Relaxed structures from a DFT study of Mo on S's site beside a vacancy of S across the layer in free-standing monolayer 2H-MoS2

They can include metastable forms and reference structures, such as a clean host or a free molecule. Learned potentials proposed many of the starting structures, and made any amorphous part.

A slab (Mo37S70, charge -2, net moment 2 μB), relaxed in r2SCAN+rVV10:
107
Lattice="19.0338 0 0 -9.5169 16.4837 0 0 0 19" pbc="T T F"
S 3.153 1.796 7.729
S 15.882 1.803 7.736
S -7.933 15.651 7.741
S 7.938 15.655 7.746
S 6.342 1.824 7.782
S 9.517 1.824 7.792
S 12.692 1.825 7.784
S -1.557 4.511 7.771
S 1.55 4.506 7.77
S 4.745 4.57 7.786
S 7.926 4.576 7.79
S 11.104 4.576 7.791
S 14.285 4.571 7.788
S -3.163 7.305 7.796
S -0.001 7.309 7.791
S 3.16 7.302 7.796
S 6.337 7.327 7.794
S 9.515 7.333 7.794
S 12.694 7.328 7.794
S -4.758 10.074 7.798
S -1.585 10.062 7.801
S 1.585 10.061 7.801
S 4.757 10.073 7.799
S 7.929 10.089 7.792
S 11.103 10.089 7.792
S -6.352 12.844 7.787
S -3.169 12.814 7.796
S 0.001 12.81 7.8
S 3.17 12.815 7.797
S 6.353 12.846 7.789
S 9.516 12.854 7.778
S -4.746 15.56 7.78
S -1.582 15.558 7.794
S 1.584 15.559 7.795
S 4.749 15.563 7.782
Mo 3.179 0.013 9.321
Mo 15.857 0.018 9.325
Mo 0.008 0.141 9.267
Mo 1.582 2.658 9.315
Mo 4.748 2.735 9.328
Mo 7.927 2.74 9.343
Mo 11.105 2.741 9.344
Mo 14.284 2.737 9.331
Mo 17.447 2.673 9.326
Mo -0.004 5.46 9.333
Mo 3.152 5.458 9.34
Mo 6.337 5.489 9.343
Mo 9.515 5.495 9.345
Mo 12.693 5.49 9.343
Mo 15.876 5.462 9.342
Mo -4.751 8.235 9.35
Mo 7.927 8.251 9.346
Mo 11.104 8.251 9.346
Mo -6.347 11.007 9.345
Mo 6.346 11.008 9.346
Mo 9.516 11.016 9.34
Mo -4.758 13.741 9.343
Mo 4.759 13.743 9.344
Mo -7.945 13.786 9.323
Mo 7.947 13.788 9.324
Mo -3.17 16.478 9.342
Mo 0 16.477 9.349
Mo 3.171 16.479 9.344
Mo -1.582 8.225 9.351
Mo 1.581 8.224 9.351
Mo 4.749 8.234 9.35
Mo -3.17 10.985 9.353
Mo 0 10.979 9.356
Mo 3.17 10.985 9.354
Mo -1.585 13.729 9.353
Mo 1.585 13.73 9.354
S 3.113 1.825 10.894
S 6.329 1.829 10.893
S 9.516 1.829 10.9
S 12.702 1.83 10.895
S 15.916 1.828 10.901
S -1.536 4.467 10.899
S 1.526 4.453 10.895
S 4.742 4.56 10.888
S 7.925 4.575 10.896
S 11.105 4.575 10.897
S 14.287 4.563 10.891
S -3.164 7.294 10.901
S -0.001 7.289 10.899
S 3.16 7.289 10.9
S 6.34 7.323 10.899
S 9.515 7.332 10.898
S 12.691 7.324 10.899
S -4.763 10.075 10.902
S -1.587 10.059 10.907
S 1.586 10.058 10.907
S 4.762 10.074 10.903
S 7.933 10.093 10.896
S 11.099 10.093 10.896
S -3.177 12.819 10.905
S 0 12.813 10.91
S 3.178 12.82 10.906
S -6.368 12.859 10.89
S 6.369 12.86 10.891
S 9.517 12.87 10.881
S -4.766 15.573 10.893
S -1.588 15.565 10.904
S 1.588 15.565 10.905
S 4.768 15.575 10.895
S -8.002 15.703 10.867
S 8.008 15.709 10.868
Mo 0.004 1.87 11.271

A slab (Mo37S70, charge -2, net moment 4 μB), relaxed in r2SCAN+rVV10:
107
Lattice="19.0338 0 0 -9.5169 16.4837 0 0 0 19" pbc="T T F"
S 3.137 1.808 7.731
S 15.896 1.807 7.729
S -1.552 4.513 7.746
S 1.553 4.513 7.747
S 9.517 12.849 7.748
S -7.935 15.645 7.712
S 7.933 15.645 7.712
S 6.335 1.829 7.773
S 9.517 1.828 7.78
S 12.698 1.829 7.772
S 4.747 4.566 7.772
S 7.927 4.575 7.777
S 11.106 4.575 7.777
S 14.287 4.566 7.771
S -3.163 7.304 7.772
S 0 7.312 7.764
S 3.163 7.304 7.772
S 6.339 7.323 7.775
S 9.517 7.328 7.775
S 12.695 7.323 7.774
S -4.757 10.073 7.774
S -1.585 10.067 7.774
S 1.585 10.067 7.774
S 4.757 10.073 7.774
S 7.929 10.084 7.767
S 11.105 10.084 7.767
S -6.35 12.843 7.762
S -3.17 12.819 7.773
S 0 12.817 7.778
S 3.169 12.819 7.773
S 6.35 12.842 7.762
S -4.752 15.569 7.763
S -1.584 15.565 7.778
S 1.584 15.565 7.778
S 4.751 15.568 7.763
Mo -0.002 0.136 9.232
Mo 3.164 0.015 9.302
Mo 15.869 0.014 9.301
Mo 1.557 2.675 9.302
Mo 4.738 2.737 9.32
Mo 7.925 2.743 9.332
Mo 11.109 2.742 9.331
Mo 14.296 2.737 9.319
Mo 17.477 2.671 9.299
Mo -3.151 5.46 9.317
Mo 0 5.461 9.305
Mo 3.151 5.461 9.318
Mo 6.337 5.489 9.328
Mo 9.517 5.494 9.33
Mo 12.697 5.488 9.327
Mo -4.75 8.235 9.327
Mo -1.581 8.229 9.322
Mo 1.581 8.23 9.323
Mo 4.75 8.235 9.327
Mo 7.929 8.25 9.325
Mo 11.105 8.25 9.325
Mo -6.347 11.007 9.321
Mo -3.171 10.988 9.328
Mo 0 10.983 9.33
Mo 3.17 10.988 9.328
Mo 6.347 11.007 9.321
Mo 9.517 11.013 9.313
Mo -4.76 13.744 9.32
Mo -1.586 13.733 9.332
Mo 1.586 13.733 9.332
Mo 4.759 13.744 9.32
Mo -7.947 13.781 9.295
Mo 7.947 13.781 9.295
Mo -3.175 16.482 9.327
Mo 0 16.48 9.334
Mo 3.174 16.481 9.327
S -8.012 15.697 10.838
S 8.011 15.696 10.838
S 3.087 1.826 10.881
S 6.324 1.83 10.881
S 9.517 1.83 10.887
S 12.71 1.83 10.881
S 15.948 1.826 10.88
S -1.525 4.473 10.868
S 1.526 4.476 10.869
S 4.738 4.565 10.873
S 7.925 4.577 10.883
S 11.109 4.577 10.883
S 14.296 4.565 10.873
S -3.159 7.294 10.875
S 0 7.294 10.867
S 3.159 7.295 10.875
S 6.34 7.326 10.879
S 9.517 7.334 10.879
S 12.694 7.326 10.879
S -4.762 10.076 10.877
S -1.587 10.061 10.881
S 1.586 10.062 10.881
S 4.762 10.076 10.877
S 7.934 10.093 10.872
S 11.1 10.093 10.872
S -3.18 12.82 10.881
S 0 12.814 10.887
S 3.179 12.82 10.881
S -6.37 12.858 10.865
S 6.37 12.858 10.865
S 9.517 12.865 10.853
S -4.776 15.575 10.871
S -1.59 15.566 10.886
S 1.59 15.566 10.887
S 4.775 15.575 10.871
Mo -0.001 1.822 11.288

A slab (Mo37S70, charge -2, net moment 2 μB), relaxed in r2SCAN+rVV10:
107
Lattice="19.0338 0 0 -9.5169 16.4837 0 0 0 19" pbc="T T F"
S 1.558 4.689 7.847
S 7.818 15.538 7.847
S 4.764 4.569 7.944
S 6.357 7.322 7.931
S 3.167 7.376 7.919
S 1.558 10.101 7.949
S 4.741 10.083 7.926
S 7.94 10.065 7.931
S 3.132 12.829 7.949
S 6.298 12.8 7.919
S 9.528 12.822 7.945
S 3.107 1.833 7.975
S 6.329 1.83 7.987
S 9.529 1.829 7.992
S 12.738 1.827 8.003
S 14.348 4.536 8.024
S 7.954 4.564 7.963
S 11.149 4.559 7.989
S -3.144 7.282 8.004
S 9.549 7.308 7.957
S 12.729 7.296 7.989
S -0.014 7.359 7.969
S -4.752 10.063 7.993
S -1.606 10.084 7.986
S 11.127 10.06 7.964
S -6.353 12.836 7.988
S -3.196 12.833 8.001
S -0.033 12.838 7.981
S -7.968 15.628 7.978
S -4.778 15.578 8.008
S -1.61 15.58 8
S 1.565 15.577 7.985
S 4.72 15.561 7.968
S 16.002 1.802 8.052
S -1.49 4.462 8.055
Mo 9.504 0.001 9.548
Mo 7.928 2.747 9.534
Mo 11.128 2.735 9.547
Mo 4.737 2.758 9.522
Mo 1.6 2.935 9.481
Mo 0.062 5.543 9.531
Mo 3.177 5.55 9.462
Mo 6.354 5.498 9.493
Mo 9.539 5.485 9.521
Mo -4.736 8.224 9.548
Mo 7.942 8.235 9.489
Mo 11.123 8.227 9.522
Mo -1.581 8.255 9.544
Mo 1.586 8.278 9.502
Mo 4.762 8.257 9.479
Mo -6.347 10.991 9.535
Mo -3.181 10.997 9.548
Mo -0.014 11.004 9.529
Mo 3.156 10.997 9.497
Mo 6.333 10.978 9.479
Mo 9.517 10.98 9.494
Mo 1.564 13.738 9.529
Mo 4.725 13.717 9.502
Mo 7.884 13.706 9.462
Mo 11.08 13.752 9.522
Mo 6.328 16.404 9.531
Mo 9.355 16.386 9.481
Mo 3.16 16.47 9.543
Mo 3.168 0.005 9.566
Mo 6.325 0.01 9.559
Mo 14.336 2.707 9.572
Mo -3.107 5.457 9.573
Mo 12.732 5.469 9.552
Mo -4.779 13.748 9.559
Mo -1.606 13.747 9.551
Mo -1.474 2.673 9.697
S 4.752 4.614 11.035
S 6.347 7.334 11.037
S 3.188 7.356 11.039
S 4.756 10.074 11.039
S 7.925 10.068 11.038
S 6.325 12.792 11.039
S 9.482 12.81 11.036
Mo 0.437 1.581 11.088
S 9.518 1.837 11.095
S 12.715 1.812 11.107
S 3.067 1.889 11.104
S 6.318 1.859 11.092
S 14.329 4.547 11.112
S 7.931 4.591 11.067
S 11.122 4.571 11.092
S 1.624 4.656 11.072
S -3.143 7.309 11.107
S 9.521 7.324 11.062
S 12.705 7.312 11.092
S 0.026 7.369 11.085
S -4.764 10.068 11.095
S -1.587 10.087 11.097
S 1.588 10.09 11.068
S 11.091 10.067 11.068
S -6.384 12.831 11.093
S -3.19 12.826 11.108
S -0.012 12.826 11.093
S 3.156 12.808 11.068
S 4.73 15.521 11.085
S 7.88 15.497 11.071
S -8.035 15.638 11.104
S -4.773 15.576 11.126
S -1.6 15.579 11.108
S 1.571 15.56 11.096
S 15.935 1.746 11.153
S -1.473 4.55 11.153

A slab (Mo37S70, charge +1, net moment 1 μB), relaxed in HSE06:
107
Lattice="18.902 0 0 -9.451 16.3696 0 0 0 19" pbc="T T F"
S 3.11 1.811 7.775
S 6.274 1.841 7.847
S 4.722 4.545 7.828
S 7.878 4.548 7.849
S 1.523 4.552 7.773
S -0.016 7.27 7.844
S 3.142 7.273 7.83
S 6.3 7.275 7.839
S 9.456 7.272 7.85
S 1.565 10.007 7.842
S 4.721 10.006 7.838
S 7.876 10.004 7.839
S 11.027 10.001 7.848
S -6.333 12.743 7.847
S -3.167 12.735 7.85
S -0.013 12.739 7.849
S 3.143 12.74 7.842
S 6.299 12.741 7.829
S 9.452 12.737 7.827
S -7.888 15.498 7.773
S -4.735 15.466 7.832
S 4.723 15.477 7.844
S 7.845 15.503 7.772
S 9.452 1.83 7.858
S 12.635 1.833 7.86
S 15.861 1.828 7.858
S -1.528 4.447 7.858
S 11.038 4.546 7.858
S 14.197 4.535 7.861
S -3.145 7.239 7.86
S 12.608 7.266 7.858
S -4.734 9.996 7.858
S -1.589 10.001 7.852
S -1.586 15.474 7.85
S 1.57 15.474 7.852
Mo 3.109 0.024 9.349
Mo -0.008 0.068 9.264
Mo 1.511 2.701 9.266
Mo 6.275 0.017 9.388
Mo 9.443 0.01 9.4
Mo 12.608 0.01 9.397
Mo 15.776 0.023 9.377
Mo -1.419 2.637 9.422
Mo 4.67 2.741 9.377
Mo 7.861 2.736 9.4
Mo 11.04 2.732 9.406
Mo 14.23 2.729 9.408
Mo -3.124 5.41 9.409
Mo -0.008 5.425 9.378
Mo 3.137 5.437 9.361
Mo 12.614 5.449 9.409
Mo 6.293 5.456 9.388
Mo 9.453 5.456 9.401
Mo -1.581 8.174 9.397
Mo 1.569 8.177 9.383
Mo 4.718 8.181 9.383
Mo 7.875 8.186 9.39
Mo 11.028 8.183 9.401
Mo 14.181 8.171 9.406
Mo -3.163 10.915 9.4
Mo -0.01 10.915 9.394
Mo 3.146 10.916 9.386
Mo 6.301 10.922 9.383
Mo 9.448 10.92 9.388
Mo 12.588 10.922 9.4
Mo 1.569 13.649 9.394
Mo -4.752 13.655 9.388
Mo -1.592 13.651 9.395
Mo 4.729 13.651 9.382
Mo 7.887 13.664 9.36
Mo 10.988 13.682 9.376
S 2.969 1.81 10.949
S 6.254 1.836 10.931
S 9.447 1.827 10.947
S 12.632 1.824 10.949
S 1.533 4.454 10.887
S 4.7 4.55 10.92
S 7.866 4.552 10.945
S -3.139 7.246 10.949
S 0 7.258 10.927
S 3.14 7.252 10.921
S 6.293 7.277 10.934
S 9.447 7.278 10.946
S -4.734 10.003 10.946
S -1.583 10.002 10.943
S 1.572 10 10.933
S 4.723 10.006 10.93
S 7.871 10.01 10.934
S 11.017 10.009 10.945
S -3.173 12.743 10.94
S -0.01 12.738 10.939
S 3.152 12.737 10.933
S -6.339 12.763 10.931
S 6.317 12.753 10.921
S 9.436 12.752 10.92
S -4.766 15.483 10.916
S -1.596 15.474 10.94
S 1.573 15.468 10.943
S 4.741 15.47 10.927
S 7.936 15.545 10.886
S -7.958 15.62 10.948
S 15.868 1.815 10.957
S -1.513 4.447 10.958
S 11.031 4.547 10.954
S 14.198 4.534 10.956
S 12.604 7.271 10.954
Mo 0.42 1.572 11.228

A slab (Mo37S70, charge +2), relaxed in HSE06:
107
Lattice="18.902 0 0 -9.451 16.3696 0 0 0 19" pbc="T T F"
S 1.528 4.595 7.839
S 7.811 15.476 7.838
S 3.121 1.807 7.887
S 6.282 1.838 7.945
S 4.738 4.545 7.903
S 7.893 4.542 7.93
S 11.053 4.539 7.946
S -0.02 7.276 7.933
S 3.147 7.29 7.901
S 6.311 7.275 7.909
S 9.471 7.264 7.927
S 12.622 7.256 7.946
S -1.595 10.005 7.945
S 1.557 10.013 7.923
S 4.718 10.007 7.908
S 7.881 9.995 7.909
S 11.04 9.991 7.93
S -6.327 12.737 7.945
S -0.023 12.745 7.943
S 3.133 12.742 7.923
S 6.286 12.726 7.901
S 9.459 12.722 7.902
S -7.88 15.491 7.886
S 1.564 15.476 7.945
S 4.715 15.477 7.933
S 9.46 1.828 7.951
S 12.646 1.831 7.955
S 15.885 1.827 7.968
S -1.516 4.428 7.968
S 14.213 4.526 7.96
S -3.139 7.231 7.955
S -4.729 9.991 7.951
S -3.177 12.742 7.954
S -4.755 15.477 7.961
S -1.598 15.478 7.954
Mo 1.56 2.79 9.36
Mo 3.154 5.456 9.432
Mo 7.878 13.638 9.431
Mo 9.389 16.35 9.358
Mo 3.097 0.03 9.491
Mo 6.269 0.022 9.5
Mo 9.441 0.011 9.498
Mo 12.605 0.008 9.491
Mo 15.774 0.01 9.471
Mo 7.871 2.737 9.492
Mo 11.049 2.73 9.499
Mo 14.242 2.72 9.509
Mo 4.683 2.752 9.469
Mo -3.11 5.404 9.509
Mo 0.003 5.432 9.472
Mo 12.626 5.442 9.501
Mo 6.306 5.459 9.463
Mo 9.464 5.453 9.484
Mo -1.58 8.177 9.491
Mo 1.573 8.185 9.463
Mo 4.727 8.186 9.454
Mo 7.884 8.18 9.463
Mo 11.036 8.175 9.484
Mo 14.187 8.164 9.499
Mo -3.166 10.916 9.498
Mo -0.013 10.917 9.484
Mo 3.145 10.916 9.465
Mo 6.3 10.911 9.454
Mo 9.451 10.907 9.463
Mo 12.591 10.913 9.492
Mo 1.565 13.65 9.484
Mo 4.724 13.643 9.463
Mo -4.76 13.657 9.5
Mo -1.598 13.654 9.497
Mo 10.984 13.666 9.468
Mo -1.398 2.626 9.551
S 9.454 1.83 11.042
S 12.637 1.819 11.046
S 6.264 1.851 11.032
S 1.57 4.511 10.982
S 11.038 4.546 11.044
S 4.717 4.572 11.001
S 7.876 4.56 11.029
S -3.133 7.244 11.046
S 0.008 7.27 11.017
S 3.154 7.266 10.997
S 6.302 7.281 11.007
S 9.452 7.274 11.026
S 12.608 7.265 11.045
S -4.734 9.995 11.043
S -1.582 10.004 11.039
S 1.576 10.003 11.018
S 4.727 10.003 11.005
S 7.872 10 11.007
S 11.015 9.997 11.029
S -6.348 12.747 11.032
S -3.175 12.741 11.045
S -0.01 12.738 11.035
S 3.151 12.732 11.018
S 6.31 12.733 10.997
S 9.425 12.726 11
S -4.764 15.482 11.039
S -1.596 15.477 11.044
S 1.572 15.465 11.038
S 4.734 15.456 11.017
S 7.905 15.482 10.981
S 3.017 1.837 11.081
S 15.871 1.797 11.066
S -1.497 4.455 11.066
S 14.207 4.529 11.054
S -7.958 15.567 11.08
Mo 0.544 1.504 11.162

A slab (Mo37S70, charge -1, net moment 1 μB), relaxed in HSE06:
107
Lattice="18.902 0 0 -9.451 16.3696 0 0 0 19" pbc="T T F"
S 3.087 1.825 7.829
S 6.28 1.823 7.844
S 9.455 1.819 7.842
S 12.63 1.816 7.836
S 15.828 1.783 7.81
S -1.506 4.492 7.814
S 1.546 4.544 7.793
S 4.719 4.539 7.838
S 7.88 4.542 7.839
S 11.042 4.539 7.838
S 14.208 4.529 7.835
S -3.134 7.248 7.84
S 0.002 7.278 7.833
S 3.149 7.272 7.829
S 6.304 7.272 7.834
S 9.461 7.27 7.838
S 12.617 7.266 7.84
S -4.725 10 7.845
S -1.579 10.002 7.84
S 1.572 10.005 7.834
S 4.725 10.002 7.833
S 7.881 10.004 7.835
S 11.033 10.005 7.841
S -6.318 12.75 7.847
S -3.159 12.734 7.843
S -0.007 12.733 7.839
S 3.145 12.729 7.833
S 6.301 12.732 7.827
S 9.456 12.744 7.838
S -7.915 15.518 7.83
S -4.735 15.465 7.839
S -1.582 15.464 7.841
S 1.572 15.46 7.837
S 4.719 15.453 7.829
S 7.856 15.485 7.786
Mo -1.468 2.658 9.344
Mo 3.136 0.012 9.381
Mo 6.291 0.004 9.388
Mo 9.45 -0.001 9.386
Mo 18.831 0.029 9.372
Mo 4.698 2.731 9.388
Mo 7.871 2.726 9.387
Mo 11.045 2.722 9.384
Mo 14.225 2.715 9.375
Mo 1.525 2.768 9.379
Mo -3.114 5.417 9.378
Mo 12.624 5.443 9.383
Mo 0.018 5.45 9.374
Mo 3.144 5.455 9.374
Mo 6.301 5.454 9.382
Mo 9.461 5.45 9.384
Mo -4.711 8.17 9.387
Mo -1.569 8.178 9.384
Mo 1.578 8.185 9.379
Mo 4.725 8.182 9.379
Mo 7.881 8.182 9.381
Mo 11.037 8.18 9.385
Mo -6.302 10.919 9.39
Mo -3.151 10.912 9.389
Mo -0.002 10.913 9.385
Mo 3.149 10.912 9.38
Mo 6.301 10.914 9.378
Mo 9.453 10.916 9.383
Mo -4.735 13.648 9.389
Mo -1.581 13.643 9.387
Mo 1.572 13.64 9.383
Mo 4.723 13.636 9.377
Mo 7.871 13.648 9.372
Mo 11.007 13.67 9.39
Mo 3.155 16.365 9.38
Mo 6.308 16.354 9.37
S 3.064 1.821 10.944
S 6.281 1.824 10.932
S 9.458 1.819 10.93
S 12.638 1.816 10.924
S 15.869 1.802 10.919
S -1.501 4.444 10.922
S 1.559 4.524 10.944
S 4.716 4.548 10.923
S 7.878 4.545 10.93
S 11.043 4.54 10.929
S 14.211 4.525 10.921
S -3.13 7.241 10.927
S 0.006 7.271 10.926
S 3.15 7.27 10.925
S 6.302 7.274 10.926
S 9.458 7.271 10.929
S 12.615 7.263 10.931
S -4.724 9.997 10.932
S -1.575 9.999 10.932
S 1.576 10.003 10.929
S 4.726 10.002 10.925
S 7.877 10.004 10.926
S 11.028 10.003 10.932
S -3.157 12.734 10.934
S -0.003 12.732 10.931
S 3.149 12.73 10.928
S 6.303 12.735 10.923
S 9.443 12.743 10.923
S -6.318 12.75 10.934
S -7.926 15.55 10.944
S -4.74 15.469 10.932
S -1.58 15.464 10.933
S 1.577 15.46 10.93
S 4.727 15.454 10.923
S 7.883 15.487 10.939
Mo 0.042 1.782 11.214

A slab (Mo37S70, net moment 2 μB), relaxed in HSE06:
107
Lattice="18.902 0 0 -9.451 16.3696 0 0 0 19" pbc="T T F"
S 3.097 1.8 7.77
S 6.285 1.821 7.802
S 9.456 1.819 7.807
S 12.626 1.821 7.802
S 15.816 1.8 7.771
S -1.526 4.501 7.773
S 1.536 4.5 7.773
S 4.717 4.538 7.798
S 7.876 4.543 7.805
S 11.035 4.543 7.804
S 14.194 4.538 7.797
S -3.14 7.252 7.804
S 0.004 7.263 7.803
S 3.148 7.252 7.805
S 6.301 7.271 7.806
S 9.455 7.273 7.806
S 12.609 7.271 7.805
S -4.724 10 7.809
S -1.572 9.996 7.808
S 1.581 9.996 7.809
S 4.732 9.999 7.81
S 7.88 10.006 7.806
S 11.03 10.006 7.806
S -6.312 12.745 7.804
S -3.15 12.73 7.807
S 0.005 12.729 7.809
S 3.159 12.73 7.808
S 6.32 12.745 7.805
S 9.455 12.744 7.799
S -7.886 15.516 7.77
S -4.728 15.461 7.799
S -1.573 15.46 7.806
S 1.583 15.461 7.806
S 4.738 15.462 7.8
S 7.895 15.517 7.771
Mo 3.131 0.012 9.334
Mo 6.294 0.002 9.348
Mo 12.617 0.003 9.348
Mo 15.781 0.013 9.336
Mo 0.004 0.097 9.298
Mo -1.486 2.675 9.302
Mo 1.495 2.674 9.301
Mo 4.694 2.725 9.341
Mo 14.217 2.725 9.34
Mo -3.127 5.422 9.342
Mo 0.004 5.423 9.338
Mo 3.136 5.421 9.343
Mo 12.615 5.449 9.349
Mo -4.731 13.646 9.349
Mo 4.74 13.646 9.35
Mo -7.89 13.671 9.342
Mo 7.899 13.672 9.343
Mo 9.456 0 9.352
Mo 7.87 2.725 9.351
Mo 11.042 2.725 9.351
Mo 6.296 5.449 9.35
Mo 9.456 5.452 9.352
Mo -4.715 8.173 9.353
Mo -1.57 8.169 9.35
Mo 1.578 8.169 9.351
Mo 4.724 8.172 9.354
Mo 7.879 8.183 9.353
Mo 11.032 8.183 9.353
Mo -6.302 10.92 9.353
Mo -3.148 10.909 9.354
Mo 0.004 10.906 9.355
Mo 3.157 10.909 9.355
Mo 6.31 10.92 9.354
Mo 9.455 10.921 9.351
Mo -1.574 13.641 9.353
Mo 1.583 13.641 9.354
S 3.044 1.821 10.885
S 6.277 1.821 10.892
S 9.456 1.819 10.896
S 12.635 1.822 10.892
S 15.867 1.824 10.885
S -1.521 4.442 10.887
S 1.528 4.44 10.888
S 4.712 4.533 10.889
S 7.875 4.542 10.898
S 11.037 4.542 10.897
S 14.199 4.533 10.888
S -3.137 7.244 10.894
S 3.145 7.243 10.895
S 0.004 7.251 10.89
S 6.301 7.268 10.899
S 9.456 7.272 10.899
S 12.61 7.268 10.898
S -4.724 9.999 10.898
S -1.573 9.993 10.899
S 1.581 9.993 10.899
S 4.733 9.999 10.899
S 7.882 10.007 10.9
S 11.029 10.007 10.899
S -3.154 12.733 10.898
S 0.004 12.73 10.899
S 3.162 12.733 10.899
S -6.316 12.752 10.893
S 6.325 12.753 10.894
S 9.455 12.751 10.889
S -4.739 15.468 10.887
S -1.577 15.463 10.897
S 1.586 15.464 10.897
S 4.748 15.469 10.888
S -7.932 15.556 10.885
S 7.942 15.557 10.886
Mo 0.009 1.801 11.23

A slab (Mo37S70, charge +2), relaxed in rev-vdW-DF2:
107
Lattice="19.0201 0 0 -9.5101 16.4719 0 0 0 19" pbc="T T F"
S 1.542 4.637 7.845
S 7.851 15.565 7.846
S 3.151 1.817 7.885
S 4.773 4.574 7.908
S 7.948 4.569 7.941
S -0.019 7.326 7.945
S 3.171 7.341 7.908
S 6.354 7.32 7.919
S 9.534 7.307 7.939
S 1.568 10.078 7.935
S 4.75 10.069 7.919
S 7.933 10.055 7.919
S 11.112 10.05 7.941
S 3.152 12.82 7.935
S 6.323 12.801 7.909
S 9.52 12.797 7.91
S -7.924 15.58 7.887
S 4.741 15.57 7.946
S 6.331 1.848 7.953
S 9.522 1.838 7.964
S 12.724 1.841 7.968
S 15.979 1.835 7.982
S -1.525 4.461 7.982
S 11.125 4.566 7.959
S 14.304 4.553 7.974
S -3.158 7.278 7.968
S 12.703 7.3 7.96
S -4.756 10.052 7.965
S -1.604 10.068 7.959
S -6.361 12.811 7.954
S -3.195 12.821 7.967
S -0.022 12.824 7.958
S -4.78 15.571 7.969
S -1.605 15.573 7.967
S 1.574 15.572 7.959
Mo 1.591 2.818 9.376
Mo 9.449 16.431 9.379
Mo 3.114 0.032 9.511
Mo 6.311 0.023 9.53
Mo 9.501 0.011 9.532
Mo 12.683 0.007 9.525
Mo 15.87 0.006 9.503
Mo 11.12 2.746 9.533
Mo 14.33 2.732 9.542
Mo 4.717 2.764 9.493
Mo 7.923 2.754 9.524
Mo -3.126 5.441 9.542
Mo 0.005 5.47 9.502
Mo 3.178 5.494 9.455
Mo 6.349 5.493 9.492
Mo 9.527 5.486 9.517
Mo 12.706 5.475 9.536
Mo -4.743 8.215 9.534
Mo -1.589 8.229 9.525
Mo 1.586 8.237 9.494
Mo 4.76 8.236 9.484
Mo 7.936 8.23 9.494
Mo 11.108 8.224 9.517
Mo -3.184 10.984 9.533
Mo -0.011 10.985 9.519
Mo 3.167 10.983 9.497
Mo 6.343 10.977 9.484
Mo 9.513 10.973 9.493
Mo 12.672 10.979 9.525
Mo -4.79 13.741 9.53
Mo -1.608 13.74 9.531
Mo 1.576 13.734 9.519
Mo 4.754 13.725 9.495
Mo 7.926 13.719 9.456
Mo 11.059 13.751 9.494
Mo -1.415 2.646 9.596
S 1.589 4.544 11.027
S 4.749 4.597 11.046
S 3.178 7.31 11.046
S 6.353 12.81 11.047
S 9.489 12.806 11.047
S 7.954 15.569 11.029
S 9.513 1.841 11.096
S 12.716 1.829 11.101
S 15.962 1.802 11.123
S 3.039 1.852 11.117
S 6.304 1.863 11.082
S -1.504 4.493 11.122
S 7.926 4.588 11.081
S 11.108 4.574 11.099
S 14.299 4.556 11.107
S -3.151 7.29 11.101
S 0.012 7.316 11.067
S 6.344 7.324 11.058
S 9.513 7.319 11.079
S 12.688 7.31 11.099
S -4.763 10.058 11.097
S -1.59 10.066 11.093
S 1.589 10.064 11.071
S 4.759 10.063 11.056
S 7.924 10.061 11.058
S 11.085 10.059 11.082
S -6.387 12.827 11.083
S -3.197 12.822 11.098
S -0.01 12.817 11.089
S 3.173 12.809 11.071
S 4.765 15.548 11.068
S -4.799 15.582 11.084
S -1.607 15.575 11.098
S 1.582 15.561 11.093
S -8.01 15.662 11.119
Mo 0.496 1.546 11.155
